Relaxed surfaces of Mg3Cd5Sb8 (P1)

Miller indices refer to the conventional cell with roughly a = 6.4 Å, b = 8.3 Å, c = 8.6 Å, alpha = 89.6°, beta = 90.2°, gamma = 89.6°. A slab's termination, or an adsorbate's site, needn't be the most stable one. Unless it was free, the lattice is the bulk crystal's, which may come from another functional.

A (001) slab (10 Cd, 6 Mg and 16 Sb atoms), relaxed in r2SCAN+rVV10 with the first 16 atoms held:
32
Lattice="6.383 0 0 0.0686 8.3528 0 0 0 29.6914" pbc="T T F"
Mg 2.936 1.048 11.454
Cd 0.225 5.248 11.545
Sb 4.123 3.578 11.814
Sb 5.49 7.824 11.822
Sb 0.942 0.66 13.547
Sb 2.316 4.887 13.535
Cd 6.159 3.218 13.858
Mg 3.503 7.422 13.915
Cd 2.885 3.239 15.776
Cd 0.335 7.401 15.81
Sb 4.092 0.722 16.119
Sb 5.472 4.868 16.081
Sb 0.919 3.688 17.886
Sb 2.337 7.797 17.857
Cd 6.147 1.111 18.117
Mg 3.45 5.22 18.13
Sb 4.001 0.425 7.32
Sb 5.629 4.592 7.301
Cd 3.379 2.993 8.029
Cd 6.324 7.142 8.022
Sb 0.946 3.598 9.344
Sb 2.368 7.706 9.315
Cd 5.873 1.216 9.538
Mg 3.847 5.372 9.589
Mg 2.568 1.325 20.017
Cd 0.515 5.496 20.139
Sb 5.474 7.887 20.335
Sb 4.055 3.65 20.37
Mg 3.076 7.193 21.643
Cd 0.076 3.066 21.681
Sb 0.837 0.522 22.282
Sb 2.318 4.693 22.357

A (001) slab (10 Cd, 6 Mg and 16 Sb atoms), relaxed in r2SCAN+rVV10 with the first 16 atoms held:
32
Lattice="6.383 0 0 0.0686 8.3528 0 0 0 29.6424" pbc="T T F"
Cd 2.885 3.239 11.513
Cd 0.335 7.401 11.546
Sb 5.472 4.868 11.817
Sb 4.092 0.722 11.855
Sb 0.919 3.688 13.622
Sb 2.337 7.797 13.594
Cd 6.147 1.111 13.853
Mg 3.45 5.22 13.866
Mg 2.92 1.132 15.776
Cd 0.209 5.332 15.867
Sb 4.108 3.662 16.137
Sb 5.474 7.908 16.144
Sb 0.926 0.744 17.869
Sb 2.3 4.971 17.858
Cd 6.143 3.302 18.18
Mg 3.487 7.506 18.238
Sb 4.102 3.812 7.322
Sb 5.582 7.994 7.406
Cd 6.336 5.437 7.995
Mg 3.352 1.319 8.093
Sb 2.381 4.9 9.295
Sb 0.922 0.671 9.351
Cd 5.868 3.052 9.6
Mg 3.939 7.175 9.71
Cd 2.535 3.141 20.086
Cd 0.59 7.338 20.129
Sb 5.461 4.995 20.337
Sb 4.028 0.814 20.413
Mg 3.031 5.564 21.642
Cd 0.06 1.408 21.723
Sb 0.8 3.968 22.347
Sb 2.356 8.098 22.378

A (010) slab (10 Cd, 6 Mg and 16 Sb atoms), relaxed in r2SCAN+rVV10 with the first 16 atoms held:
32
Lattice="6.383 0 0 0.016 8.5868 0 0 0 28.9388" pbc="T T F"
Cd 0.367 5.378 11.354
Mg 3.535 7.272 11.393
Sb 2.369 3.326 11.73
Sb 5.506 0.775 11.816
Sb 4.192 5.053 13.025
Sb 1.043 7.625 12.988
Mg 3.02 1.127 13.396
Cd 6.248 3.05 13.394
Cd 2.985 5.37 15.544
Cd 6.26 7.289 15.542
Sb 4.208 0.742 15.923
Sb 1.019 3.256 15.974
Sb 5.572 5.05 17.171
Sb 2.416 7.595 17.215
Mg 3.55 2.997 17.503
Cd 0.31 0.995 17.595
Sb 4.176 0.715 7.19
Sb 0.951 3.335 7.26
Cd 5.997 7.337 8.023
Cd 2.709 5.335 8.12
Sb 5.465 4.753 8.904
Sb 2.338 7.968 8.919
Mg 3.213 2.58 9.11
Cd 6.373 1.447 9.188
Cd 0.07 5.628 19.831
Mg 3.265 6.697 19.802
Sb 2.375 3.564 20.016
Sb 5.534 0.311 20.074
Mg 2.858 0.981 20.875
Cd 6.041 2.915 20.916
Sb 1.111 7.541 21.686
Sb 4.242 4.876 21.774

A (100) slab (10 Cd, 6 Mg and 16 Sb atoms), relaxed in r2SCAN+rVV10 with the first 16 atoms held:
32
Lattice="8.3531 0 0 0.0839 8.5864 0 0 0 25.807" pbc="T T F"
Sb 7.868 7.725 10.337
Sb 4.829 3.398 10.351
Cd 3.184 1.174 11.048
Cd 1.077 5.433 11.061
Cd 5.302 7.446 11.476
Cd 7.372 3.125 11.576
Sb 0.637 0.86 12.234
Sb 3.664 5.2 12.194
Sb 4.874 0.846 13.573
Sb 7.784 5.168 13.579
Cd 3.231 3.086 14.16
Mg 1.124 7.35 14.22
Mg 7.419 1.224 14.74
Mg 5.216 5.439 14.713
Sb 0.724 3.426 15.388
Sb 3.664 7.708 15.388
Sb 7.708 5.159 6.837
Sb 4.865 0.831 6.905
Cd 3.079 2.601 8.009
Mg 1.119 6.821 8.13
Mg 5.632 5.643 8.64
Mg 6.956 1.436 8.701
Sb 0.588 3.543 8.856
Sb 3.695 7.761 8.876
Sb 7.981 7.764 16.835
Sb 4.808 3.456 16.88
Cd 2.898 1.313 17.211
Cd 1.525 5.588 17.219
Cd 7.357 2.646 17.74
Cd 5.413 6.959 17.67
Sb 0.713 0.807 18.884
Sb 3.712 5.156 18.909

A (10-2) slab (15 Cd, 9 Mg and 24 Sb atoms), relaxed in r2SCAN+rVV10 with the first 16 atoms held:
48
Lattice="8.3531 0 0 0.1887 15.3709 0 0 0 23.7505" pbc="T T F"
Cd 0.994 3.364 10.791
Cd 3.237 11.057 10.756
Cd 3.283 14.707 10.901
Mg 1.041 7.055 10.959
Sb 0.588 0.545 11.303
Sb 3.58 8.224 11.312
Sb 3.581 4.175 11.616
Sb 0.689 11.868 11.677
Sb 7.837 9.333 12.049
Sb 4.745 1.64 12.086
Sb 7.7 5.307 12.413
Sb 4.927 12.971 12.434
Mg 5.133 6.4 12.821
Mg 7.471 14.151 12.77
Cd 5.271 10.123 12.915
Cd 7.288 2.505 12.995
Sb 0.463 10.554 7.202
Sb 3.732 2.817 7.28
Cd 1.37 13.139 7.837
Cd 2.918 5.45 7.86
Cd 2.886 9.472 7.948
Mg 1.241 1.843 8.057
Sb 0.454 6.597 8.135
Sb 3.886 14.207 8.09
Sb 7.774 4.043 8.524
Sb 4.895 11.653 8.544
Sb 4.84 7.602 8.827
Sb 7.839 15.286 8.826
Mg 7.39 8.966 9.096
Mg 5.092 1.191 9.155
Cd 5.193 4.573 9.309
Cd 7.457 12.341 9.381
Cd 3.086 1.24 14.338
Cd 1.053 8.894 14.387
Cd 3.168 4.567 14.576
Mg 1.117 12.274 14.606
Sb 0.659 5.939 14.879
Sb 3.646 13.621 14.905
Sb 0.544 1.795 15.231
Sb 3.65 9.522 15.161
Sb 8.028 14.614 15.592
Mg 7.098 4.007 15.725
Sb 4.634 6.964 15.662
Mg 5.562 11.666 15.666
Cd 5.366 0.402 15.804
Cd 7.097 8.147 15.888
Sb 4.588 3.028 16.477
Sb 8.045 10.705 16.479
